Relaxed structures from a DFT study of Re on Ir's site at the 1/2⟨110⟩ 60° dislocation in Ir (Fm-3m)

They can include metastable forms and reference structures, such as a clean host or a free molecule. Learned potentials proposed many of the starting structures, and made any amorphous part.

The defect in the dipole's cell (Ir629Re), relaxed in PBEsol with the first 420 atoms held:
630
Lattice="41.2196 0 -0.6772 1.2199 26.5685 0.7014 0 0 8.1259" pbc="T T T"
Ir 24.336 1.26 -0.314
Ir 35.643 3.057 -0.193
Ir 30.854 3.17 -0.224
Ir 26.027 3.374 -0.24
Ir 32.51 5.323 -0.163
Ir 27.737 5.492 -0.171
Ir 22.82 5.698 -0.175
Ir 40.429 3.069 -0.131
Ir 37.247 5.254 -0.142
Ir 34.148 7.5 -0.118
Ir 38.822 7.468 -0.115
Ir 29.502 7.641 -0.119
Ir 24.94 7.872 -0.109
Ir 20.484 8.04 -0.073
Ir 26.536 10.019 -0.053
Ir 16.011 7.983 0.024
Ir 21.998 10.23 -0.01
Ir 23.564 12.403 0.025
Ir 17.475 10.246 0.074
Ir 19.005 12.484 0.07
Ir 15.953 14.682 0.139
Ir 20.551 14.695 0.09
Ir 22.118 16.889 0.12
Ir 12.946 10.178 0.213
Ir 14.444 12.432 0.158
Ir 11.351 14.57 0.23
Ir 23.715 19.074 0.159
Ir 11.497 7.925 0.259
Ir 9.859 12.287 0.304
Ir 23.893 25.694 0.313
Ir 8.376 9.992 0.387
Ir 5.27 12.09 0.448
Ir 6.76 14.384 0.36
Ir 2.274 7.549 0.544
Ir 6.922 7.704 0.468
Ir 3.773 9.811 0.503
Ir 2.463 0.949 0.604
Ir 3.997 3.19 0.607
Ir 0.762 5.301 0.563
Ir 5.506 5.436 0.586
Ir 7.292 1.122 0.678
Ir 8.803 3.365 0.669
Ir 10.305 5.602 0.677
Ir 12.145 1.304 0.775
Ir 17.028 1.386 0.948
Ir 13.699 3.519 0.879
Ir 21.9 1.357 1.022
Ir 18.641 3.585 1.041
Ir 26.766 1.15 1.052
Ir 33.252 3.097 1.143
Ir 28.447 3.265 1.122
Ir 23.597 3.489 1.104
Ir 15.245 5.711 1.092
Ir 38.034 3.048 1.187
Ir 34.88 5.274 1.2
Ir 39.614 5.263 1.228
Ir 30.131 5.398 1.186
Ir 25.317 5.599 1.183
Ir 20.22 5.746 1.175
Ir 36.484 7.469 1.239
Ir 41.159 7.496 1.235
Ir 31.819 7.558 1.235
Ir 27.206 7.746 1.238
Ir 18.258 8.008 1.315
Ir 22.705 7.995 1.259
Ir 24.265 10.141 1.319
Ir 19.733 10.259 1.379
Ir 25.842 12.299 1.363
Ir 21.284 12.469 1.398
Ir 22.851 14.649 1.43
Ir 5.482 23.209 1.39
Ir 6.988 25.452 1.382
Ir 13.752 7.978 1.495
Ir 15.216 10.219 1.49
Ir 16.726 12.467 1.462
Ir 13.652 14.636 1.533
Ir 18.251 14.704 1.465
Ir 15.171 16.891 1.512
Ir 19.802 16.921 1.481
Ir 12.038 19.034 1.535
Ir 16.707 19.131 1.51
Ir 21.382 19.122 1.511
Ir 8.789 21.141 1.481
Ir 13.537 21.285 1.504
Ir 18.272 21.353 1.531
Ir 10.291 23.387 1.456
Ir 15.081 23.522 1.514
Ir 11.82 25.629 1.454
Ir 12.154 12.372 1.579
Ir 9.054 14.484 1.645
Ir 10.546 16.768 1.584
Ir 7.398 18.868 1.626
Ir 23.007 21.306 1.554
Ir 24.653 23.467 1.613
Ir 19.867 23.557 1.579
Ir 16.652 25.742 1.564
Ir 21.483 25.749 1.647
Ir 9.222 7.81 1.74
Ir 10.664 10.097 1.656
Ir 7.565 12.187 1.735
Ir 5.95 16.577 1.71
Ir 26.309 25.604 1.682
Ir 6.079 9.893 1.807
Ir 4.466 14.286 1.794
Ir 0.049 0.886 1.904
Ir 1.602 3.119 1.934
Ir 3.131 5.362 1.928
Ir 4.603 7.618 1.871
Ir 1.461 9.747 1.895
Ir 2.972 12.011 1.86
Ir 4.875 1.031 1.997
Ir 6.399 3.274 1.99
Ir 7.892 5.521 1.958
Ir 9.719 1.218 2.072
Ir 11.224 3.461 2.081
Ir 14.583 1.353 2.225
Ir 19.468 1.397 2.347
Ir 16.165 3.555 2.34
Ir 12.782 5.647 2.277
Ir 24.336 1.26 2.395
Ir 21.138 3.581 2.435
Ir 35.643 3.057 2.515
Ir 30.854 3.17 2.485
Ir 26.027 3.374 2.469
Ir 32.51 5.323 2.546
Ir 27.737 5.492 2.538
Ir 17.706 5.741 2.507
Ir 22.82 5.698 2.534
Ir 40.429 3.069 2.577
Ir 37.247 5.254 2.567
Ir 34.148 7.5 2.59
Ir 38.822 7.468 2.594
Ir 29.502 7.641 2.589
Ir 24.94 7.872 2.6
Ir 20.484 8.04 2.636
Ir 16.011 7.983 2.732
Ir 26.536 10.019 2.656
Ir 21.998 10.23 2.698
Ir 23.564 12.403 2.733
Ir 4.559 25.355 2.693
Ir 17.475 10.246 2.783
Ir 19.005 12.484 2.778
Ir 15.953 14.682 2.848
Ir 20.551 14.695 2.799
Ir 17.486 16.921 2.847
Ir 22.118 16.889 2.828
Ir 6.395 21.055 2.807
Ir 11.166 21.22 2.848
Ir 7.888 23.301 2.78
Ir 12.688 23.464 2.837
Ir 9.407 25.544 2.772
Ir 12.946 10.178 2.922
Ir 14.444 12.432 2.867
Ir 11.351 14.57 2.938
Ir 12.857 16.839 2.896
Ir 9.711 18.96 2.923
Ir 14.371 19.093 2.871
Ir 19.045 19.142 2.863
Ir 23.715 19.074 2.867
Ir 15.905 21.333 2.87
Ir 20.639 21.343 2.898
Ir 17.475 23.554 2.904
Ir 14.233 25.7 2.857
Ir 11.497 7.925 2.968
Ir 9.859 12.287 3.013
Ir 8.244 16.68 2.993
Ir 22.258 23.529 2.953
Ir 23.893 25.694 3.022
Ir 19.07 25.762 2.969
Ir 8.376 9.992 3.096
Ir 6.76 14.384 3.069
Ir 5.106 18.754 3.079
Ir 6.922 7.704 3.177
Ir 3.773 9.811 3.212
Ir 5.27 12.09 3.156
Ir 2.463 0.949 3.312
Ir 3.997 3.19 3.316
Ir 0.762 5.301 3.272
Ir 5.506 5.436 3.295
Ir 2.274 7.549 3.253
Ir 7.292 1.122 3.386
Ir 8.803 3.365 3.377
Ir 10.305 5.602 3.386
Ir 12.145 1.304 3.484
Ir 13.699 3.519 3.587
Ir 17.028 1.386 3.657
Ir 21.9 1.357 3.731
Ir 18.641 3.585 3.749
Ir 26.766 1.15 3.761
Ir 28.447 3.265 3.831
Ir 23.597 3.489 3.813
Ir 15.245 5.711 3.801
Ir 38.034 3.048 3.895
Ir 33.252 3.097 3.852
Ir 34.88 5.274 3.908
Ir 39.614 5.263 3.937
Ir 30.131 5.398 3.894
Ir 25.317 5.599 3.892
Ir 20.22 5.746 3.883
Ir 36.484 7.469 3.947
Ir 41.159 7.496 3.944
Ir 31.819 7.558 3.943
Ir 27.206 7.746 3.947
Ir 18.258 8.008 4.023
Ir 22.705 7.995 3.968
Ir 24.265 10.141 4.028
Ir 19.733 10.259 4.088
Ir 25.842 12.299 4.071
Ir 21.284 12.469 4.106
Ir 22.851 14.649 4.139
Ir 5.482 23.209 4.098
Ir 6.988 25.452 4.091
Ir 13.752 7.978 4.203
Ir 15.216 10.219 4.199
Ir 16.726 12.467 4.17
Ir 13.652 14.636 4.241
Ir 18.251 14.704 4.174
Ir 15.171 16.891 4.221
Ir 19.802 16.921 4.19
Ir 12.038 19.034 4.244
Ir 16.707 19.132 4.218
Ir 21.382 19.122 4.219
Ir 8.789 21.141 4.19
Ir 13.537 21.285 4.213
Ir 18.272 21.353 4.239
Ir 10.291 23.387 4.164
Ir 15.081 23.522 4.222
Ir 11.82 25.629 4.163
Ir 12.154 12.372 4.288
Ir 10.546 16.768 4.292
Ir 7.398 18.868 4.335
Ir 23.007 21.306 4.263
Ir 24.653 23.467 4.322
Ir 19.867 23.557 4.287
Ir 16.652 25.742 4.273
Ir 9.222 7.81 4.449
Ir 10.664 10.097 4.365
Ir 7.565 12.187 4.444
Ir 9.054 14.484 4.353
Ir 5.95 16.577 4.419
Ir 26.309 25.604 4.39
Ir 21.483 25.749 4.355
Ir 6.079 9.893 4.516
Ir 4.466 14.286 4.503
Ir 0.049 0.886 4.613
Ir 1.602 3.119 4.642
Ir 3.131 5.362 4.637
Ir 4.603 7.618 4.579
Ir 1.461 9.747 4.604
Ir 2.972 12.011 4.569
Ir 4.875 1.031 4.705
Ir 6.399 3.274 4.699
Ir 7.892 5.521 4.667
Ir 9.719 1.218 4.78
Ir 11.224 3.461 4.79
Ir 14.583 1.353 4.933
Ir 16.165 3.555 5.048
Ir 12.782 5.647 4.985
Ir 24.336 1.26 5.103
Ir 19.468 1.397 5.056
Ir 21.138 3.581 5.144
Ir 35.643 3.057 5.224
Ir 30.854 3.17 5.194
Ir 26.027 3.374 5.178
Ir 27.737 5.492 5.246
Ir 17.706 5.741 5.216
Ir 22.82 5.698 5.243
Ir 40.429 3.069 5.286
Ir 32.51 5.323 5.254
Ir 37.247 5.254 5.275
Ir 34.148 7.5 5.299
Ir 38.822 7.468 5.302
Ir 29.502 7.641 5.298
Ir 24.94 7.872 5.308
Ir 20.484 8.04 5.344
Ir 16.011 7.983 5.441
Ir 26.536 10.019 5.365
Ir 21.998 10.23 5.407
Ir 23.564 12.403 5.442
Ir 4.559 25.355 5.402
Ir 17.475 10.246 5.492
Ir 19.005 12.484 5.487
Ir 20.551 14.695 5.508
Ir 22.118 16.889 5.537
Ir 6.395 21.055 5.516
Ir 7.888 23.301 5.489
Ir 12.688 23.464 5.546
Ir 9.407 25.544 5.481
Ir 12.946 10.178 5.63
Ir 14.444 12.432 5.576
Ir 11.351 14.57 5.647
Ir 15.953 14.682 5.556
Ir 12.857 16.839 5.605
Ir 17.486 16.921 5.556
Ir 9.711 18.96 5.631
Ir 14.371 19.093 5.58
Ir 19.045 19.142 5.572
Ir 23.715 19.074 5.576
Ir 11.166 21.22 5.557
Ir 15.905 21.333 5.579
Ir 20.639 21.343 5.607
Ir 17.475 23.554 5.613
Ir 14.233 25.7 5.565
Ir 11.497 7.925 5.676
Ir 9.859 12.287 5.722
Ir 8.244 16.68 5.702
Ir 22.258 23.529 5.662
Ir 23.893 25.694 5.73
Ir 19.07 25.762 5.678
Ir 8.376 9.992 5.804
Ir 6.76 14.384 5.778
Ir 5.106 18.754 5.788
Ir 6.922 7.704 5.885
Ir 3.773 9.811 5.921
Ir 5.27 12.09 5.865
Ir 2.463 0.949 6.021
Ir 3.997 3.19 6.024
Ir 0.762 5.301 5.981
Ir 5.506 5.436 6.003
Ir 2.274 7.549 5.961
Ir 7.292 1.122 6.095
Ir 8.803 3.365 6.086
Ir 10.305 5.602 6.094
Ir 12.145 1.304 6.192
Ir 13.699 3.519 6.296
Ir 17.028 1.386 6.366
Ir 21.9 1.357 6.439
Ir 26.766 1.15 6.47
Ir 28.447 3.265 6.539
Ir 23.597 3.489 6.521
Ir 18.641 3.585 6.458
Ir 15.245 5.711 6.509
Ir 38.034 3.048 6.604
Ir 33.252 3.097 6.561
Ir 34.88 5.274 6.617
Ir 39.614 5.263 6.645
Ir 30.131 5.398 6.603
Ir 25.317 5.599 6.6
Ir 20.22 5.746 6.592
Ir 36.484 7.469 6.656
Ir 41.159 7.496 6.652
Ir 31.819 7.558 6.652
Ir 27.206 7.746 6.655
Ir 18.258 8.008 6.732
Ir 22.705 7.995 6.677
Ir 24.265 10.141 6.737
Ir 19.733 10.259 6.796
Ir 25.842 12.299 6.78
Ir 21.284 12.469 6.815
Ir 22.851 14.649 6.848
Ir 5.482 23.209 6.807
Ir 6.988 25.452 6.799
Ir 13.752 7.978 6.912
Ir 15.216 10.219 6.908
Ir 16.726 12.467 6.879
Ir 18.251 14.704 6.882
Ir 15.171 16.891 6.929
Ir 19.802 16.921 6.899
Ir 16.707 19.132 6.927
Ir 21.382 19.122 6.928
Ir 8.789 21.141 6.899
Ir 13.537 21.285 6.922
Ir 18.272 21.353 6.948
Ir 10.291 23.387 6.873
Ir 15.081 23.522 6.931
Ir 11.82 25.629 6.871
Ir 12.154 12.372 6.997
Ir 13.652 14.636 6.95
Ir 10.546 16.768 7.001
Ir 7.398 18.868 7.043
Ir 12.038 19.034 6.952
Ir 23.007 21.306 6.971
Ir 24.653 23.467 7.03
Ir 19.867 23.557 6.996
Ir 16.652 25.742 6.982
Ir 10.664 10.097 7.074
Ir 9.054 14.484 7.062
Ir 5.95 16.577 7.128
Ir 26.309 25.604 7.099
Ir 21.483 25.749 7.064
Ir 9.222 7.81 7.158
Ir 6.079 9.893 7.224
Ir 7.565 12.187 7.153
Ir 4.466 14.286 7.211
Ir 0.049 0.886 7.322
Ir 3.131 5.362 7.346
Ir 4.603 7.618 7.288
Ir 1.461 9.747 7.313
Ir 2.972 12.011 7.277
Ir 4.875 1.031 7.414
Ir 1.602 3.119 7.351
Ir 6.399 3.274 7.407
Ir 7.892 5.521 7.376
Ir 9.719 1.218 7.489
Ir 11.224 3.461 7.498
Ir 14.583 1.353 7.642
Ir 12.782 5.647 7.694
Ir 19.468 1.397 7.765
Ir 16.165 3.555 7.757
Ir 21.138 3.581 7.852
Ir 17.706 5.741 7.925
Ir 4.559 25.355 8.11
Ir 6.395 21.055 8.225
Ir 7.888 23.301 8.198
Ir 9.407 25.544 8.19
Ir 12.857 16.839 8.313
Ir 17.486 16.921 8.265
Ir 9.711 18.96 8.34
Ir 14.371 19.093 8.289
Ir 19.045 19.142 8.28
Ir 11.166 21.22 8.266
Ir 15.905 21.333 8.287
Ir 20.639 21.343 8.316
Ir 12.688 23.464 8.254
Ir 17.475 23.554 8.321
Ir 14.233 25.7 8.274
Ir 8.244 16.68 8.411
Ir 22.258 23.529 8.371
Ir 19.07 25.762 8.387
Ir 5.106 18.754 8.497
Ir 34.02 0.873 -0.261
Ir 29.192 1.039 -0.293
Ir 38.85 0.856 -0.191
Ir 35.734 9.694 -0.084
Ir 40.366 9.703 -0.11
Ir 31.114 9.809 -0.073
Ir 37.292 11.902 -0.063
Ir 38.82 14.138 -0.054
Ir 40.337 16.382 -0.073
Ir 41.804 18.628 -0.055
Ir 32.694 11.984 -0.033
Ir 28.117 12.181 -0.008
Ir 34.266 14.165 0.005
Ir 29.706 14.348 0.035
Ir 35.815 16.382 0.048
Ir 25.145 14.57 0.064
Ir 31.284 16.505 0.083
Ir 26.725 16.739 0.108
Ir 32.855 18.644 0.14
Ir 37.296 18.597 0.106
Ir 28.336 18.9 0.158
Ir 35.28 20.857 0.2
Ir 30.182 21.045 0.212
Ir 25.382 21.24 0.206
Ir 40.244 20.883 0.266
Ir 36.847 23.026 0.34
Ir 31.904 23.152 0.287
Ir 27.057 23.379 0.269
Ir 28.733 25.497 0.338
Ir 3.663 16.477 0.445
Ir 38.471 25.22 0.426
Ir 33.599 25.275 0.366
Ir 2.171 14.211 0.516
Ir 41.783 23.075 0.464
Ir 0.67 11.953 0.553
Ir 36.433 0.848 1.119
Ir 31.61 0.941 1.074
Ir 33.421 9.738 1.276
Ir 38.051 9.682 1.259
Ir 28.819 9.908 1.289
Ir 34.992 11.929 1.309
Ir 39.589 11.916 1.265
Ir 30.399 12.07 1.333
Ir 36.544 14.129 1.332
Ir 41.102 14.161 1.255
Ir 38.083 16.358 1.337
Ir 3.973 20.984 1.345
Ir 2.133 25.278 1.272
Ir 31.976 14.221 1.374
Ir 27.429 14.464 1.405
Ir 33.561 16.426 1.417
Ir 39.548 18.622 1.396
Ir 29.011 16.629 1.451
Ir 24.426 16.827 1.468
Re 35.064 18.584 1.473
Ir 30.611 18.781 1.507
Ir 26.035 19 1.513
Ir 32.659 20.937 1.565
Ir 37.79 20.871 1.586
Ir 27.771 21.151 1.564
Ir 29.472 23.272 1.631
Ir 34.358 23.045 1.661
Ir 39.326 23.048 1.74
Ir 36.032 25.219 1.744
Ir 31.161 25.384 1.703
Ir 40.913 25.243 1.845
Ir 1.384 16.41 1.886
Ir 2.838 18.653 1.852
Ir 34.021 0.873 2.447
Ir 29.192 1.039 2.416
Ir 1.478 20.936 2.42
Ir 38.85 0.856 2.518
Ir 35.734 9.694 2.623
Ir 40.366 9.703 2.598
Ir 31.114 9.808 2.636
Ir 37.291 11.904 2.643
Ir 40.337 16.382 2.636
Ir 32.694 11.983 2.677
Ir 28.117 12.181 2.702
Ir 38.82 14.138 2.657
Ir 34.265 14.166 2.709
Ir 29.706 14.349 2.746
Ir 35.818 16.376 2.726
Ir 41.805 18.627 2.651
Ir 3.047 23.114 2.666
Ir 25.145 14.57 2.772
Ir 31.283 16.503 2.789
Ir 26.725 16.739 2.816
Ir 32.858 18.638 2.842
Ir 37.298 18.593 2.793
Ir 28.336 18.9 2.864
Ir 35.264 20.859 2.918
Ir 30.183 21.046 2.917
Ir 25.382 21.24 2.915
Ir 40.243 20.883 2.977
Ir 36.842 23.022 3.046
Ir 31.905 23.154 2.992
Ir 27.056 23.379 2.978
Ir 28.733 25.497 3.046
Ir 38.47 25.22 3.135
Ir 33.599 25.276 3.071
Ir 2.171 14.211 3.225
Ir 3.663 16.477 3.154
Ir 41.782 23.074 3.174
Ir 0.67 11.952 3.261
Ir 36.432 0.847 3.828
Ir 31.611 0.939 3.783
Ir 33.421 9.736 3.984
Ir 38.05 9.685 3.969
Ir 28.818 9.904 3.998
Ir 34.991 11.927 4.017
Ir 39.59 11.915 3.973
Ir 30.4 12.071 4.042
Ir 36.546 14.116 4.047
Ir 41.103 14.161 3.963
Ir 38.076 16.362 4.05
Ir 2.133 25.278 3.981
Ir 31.985 14.237 4.082
Ir 27.429 14.465 4.114
Ir 33.551 16.399 4.129
Ir 39.55 18.623 4.111
Ir 3.975 20.984 4.054
Ir 29.011 16.63 4.16
Ir 24.426 16.827 4.177
Ir 35.079 18.559 4.151
Ir 30.606 18.786 4.222
Ir 26.035 19 4.223
Ir 32.645 20.936 4.273
Ir 37.78 20.863 4.294
Ir 27.774 21.151 4.272
Ir 29.473 23.273 4.339
Ir 39.318 23.045 4.448
Ir 34.343 23.054 4.373
Ir 31.162 25.384 4.411
Ir 36.031 25.219 4.452
Ir 1.384 16.41 4.596
Ir 2.838 18.653 4.562
Ir 40.91 25.242 4.554
Ir 29.191 1.039 5.125
Ir 1.483 20.937 5.129
Ir 34.021 0.874 5.156
Ir 38.849 0.855 5.226
Ir 35.733 9.693 5.332
Ir 40.367 9.702 5.307
Ir 31.114 9.809 5.345
Ir 40.337 16.378 5.343
Ir 37.292 11.901 5.352
Ir 32.692 11.982 5.385
Ir 28.118 12.182 5.41
Ir 38.823 14.136 5.364
Ir 34.264 14.16 5.421
Ir 41.803 18.628 5.361
Ir 3.049 23.115 5.375
Ir 29.708 14.349 5.453
Ir 25.144 14.57 5.481
Ir 35.819 16.357 5.451
Ir 31.286 16.512 5.499
Ir 26.725 16.739 5.525
Ir 37.291 18.593 5.514
Ir 32.865 18.649 5.554
Ir 28.334 18.9 5.574
Ir 35.224 20.858 5.62
Ir 30.182 21.05 5.628
Ir 25.384 21.241 5.623
Ir 40.241 20.887 5.685
Ir 31.9 23.156 5.702
Ir 27.057 23.379 5.686
Ir 36.828 23.016 5.755
Ir 38.464 25.215 5.844
Ir 33.598 25.276 5.783
Ir 28.733 25.497 5.756
Ir 2.171 14.211 5.934
Ir 3.664 16.476 5.862
Ir 41.785 23.075 5.882
Ir 0.67 11.953 5.97
Ir 36.431 0.847 6.537
Ir 31.611 0.94 6.491
Ir 33.421 9.736 6.693
Ir 38.05 9.685 6.676
Ir 28.818 9.904 6.706
Ir 34.991 11.926 6.726
Ir 39.59 11.915 6.683
Ir 36.547 14.115 6.745
Ir 41.103 14.161 6.673
Ir 2.134 25.279 6.689
Ir 30.4 12.071 6.751
Ir 31.984 14.239 6.794
Ir 27.429 14.464 6.822
Ir 33.553 16.402 6.828
Ir 38.076 16.36 6.755
Ir 39.553 18.618 6.803
Ir 3.974 20.985 6.762
Ir 29.011 16.629 6.868
Ir 24.426 16.827 6.886
Ir 35.073 18.574 6.919
Ir 30.606 18.782 6.915
Ir 26.035 19 6.93
Ir 32.638 20.934 6.981
Ir 37.786 20.864 7.001
Ir 27.773 21.151 6.982
Ir 29.473 23.273 7.049
Ir 34.34 23.049 7.076
Ir 31.162 25.383 7.121
Ir 39.323 23.046 7.156
Ir 36.029 25.218 7.162
Ir 1.384 16.41 7.304
Ir 2.838 18.652 7.268
Ir 40.911 25.243 7.262
Ir 1.482 20.936 7.838
Ir 3.048 23.115 8.083
